Relaxed crystal structures

Tb3Cu20Sb11 (F-43m), relaxed in r2SCAN:
{"group": "F-43m", "cell": {"a": 16.851}, "sites": [["Tb", "24f", 0.2416, 0, 0], ["Cu", "16e", 0.4486, 0.4486, 0.4486], ["Cu", "48h", 0.1364, 0.1364, 0.2533], ["Cu", "48h", 0.1352, 0.1352, 0.7446], ["Cu", "48h", 0.19, 0.19, 0.0009], ["Sb", "4c", 0.25, 0.25, 0.25], ["Sb", "4d", 0.75, 0.75, 0.75], ["Sb", "16e", 0.1033, 0.1033, 0.1033], ["Sb", "16e", 0.8952, 0.8952, 0.8952], ["Sb", "48h", 0.158, 0.158, 0.4992]]}

BaCu3Sb2 (C2/m), relaxed in r2SCAN:
{"group": "C2/m", "cell": {"a": 16.476, "b": 4.359, "c": 8.171, "beta": 113.54}, "sites": [["Ba", "4i", 0.1463, 0, 0.0734], ["Cu", "4i", 0.0316, 0, 0.3897], ["Cu", "4i", 0.3049, 0, 0.5337], ["Cu", "4i", 0.4181, 0, 0.3981], ["Sb", "4i", 0.1866, 0, 0.6694], ["Sb", "4i", 0.4768, 0, 0.7808]]}

BaCu3Sb2 (P-1), no spin, relaxed in r2SCAN:
{"group": "P-1", "cell": {"a": 8.618, "b": 4.365, "c": 8.145, "alpha": 91.89, "beta": 112.85, "gamma": 73.84}, "sites": [["Ba", "2i", 0.2888, 0.8446, 0.0707], ["Cu", "2i", 0.076, 0.9995, 0.3997], ["Cu", "2i", 0.1655, 0.4545, 0.6016], ["Cu", "2i", 0.3892, 0.3069, 0.4661], ["Sb", "2i", 0.0448, 0.502, 0.2237], ["Sb", "2i", 0.3795, 0.8299, 0.6746]]}

Ba3Cu4Sb4 (C2/m), relaxed in r2SCAN:
{"group": "C2/m", "cell": {"a": 26.867, "b": 4.607, "c": 4.841, "beta": 100.3}, "sites": [["Ba", "2a", 0, 0, 0], ["Ba", "4i", 0.3436, 0, 0.8458], ["Cu", "4i", 0.0998, 0, 0.6003], ["Cu", "4i", 0.251, 0, 0.2297], ["Sb", "4i", 0.1983, 0, 0.6858], ["Sb", "4i", 0.4438, 0, 0.4443]]}

Ba3Cu4Sb4 (Immm), relaxed in r2SCAN:
{"group": "Immm", "cell": {"a": 15.716, "b": 7.226, "c": 4.982}, "sites": [["Ba", "2d", 0.5, 0, 0.5], ["Ba", "4e", 0.1362, 0, 0], ["Cu", "8n", 0.3377, 0.172, 0], ["Sb", "4f", 0.2183, 0.5, 0], ["Sb", "4h", 0, 0.1964, 0.5]]}

SrCuSb (P63/mmc), relaxed in r2SCAN:
{"group": "P6_3/mmc", "cell": {"a": 4.51, "c": 8.889}, "sites": [["Sr", "2a", 0, 0, 0], ["Cu", "2c", "1/3", "2/3", 0.25], ["Sb", "2d", "1/3", "2/3", 0.75]]}

Sr3Cu20Sb11 (F-43m), relaxed in r2SCAN:
{"group": "F-43m", "cell": {"a": 17.128}, "sites": [["Sr", "24f", 0.231, 0, 0], ["Cu", "16e", 0.4486, 0.4486, 0.4486], ["Cu", "48h", 0.1378, 0.1378, 0.2558], ["Cu", "48h", 0.1361, 0.1361, 0.7414], ["Cu", "48h", 0.1912, 0.1912, 0.0008], ["Sb", "4c", 0.25, 0.25, 0.25], ["Sb", "4d", 0.75, 0.75, 0.75], ["Sb", "16e", 0.1089, 0.1089, 0.1089], ["Sb", "16e", 0.8895, 0.8895, 0.8895], ["Sb", "48h", 0.1591, 0.1591, 0.4984]]}

YCu2Sb2 (Cmcm), relaxed in r2SCAN:
{"group": "Cmcm", "cell": {"a": 4.296, "b": 22.381, "c": 4.281}, "sites": [["Y", "4c", 0, 0.1406, 0.25], ["Cu", "4c", 0, 0.5291, 0.25], ["Cu", "4c", 0, 0.9714, 0.25], ["Sb", "4c", 0, 0.4023, 0.25], ["Sb", "4c", 0, 0.7499, 0.25]]}

YCu2Sb2 (P4/nmm), relaxed in r2SCAN:
{"group": "P4/nmm", "origin": 2, "cell": {"a": 4.538, "c": 10.186}, "sites": [["Y", "2c", 0.25, 0.25, 0.2444], ["Cu", "2a", 0.75, 0.25, 0], ["Cu", "2c", 0.25, 0.25, 0.6288], ["Sb", "2b", 0.75, 0.25, 0.5], ["Sb", "2c", 0.25, 0.25, 0.8697]]}
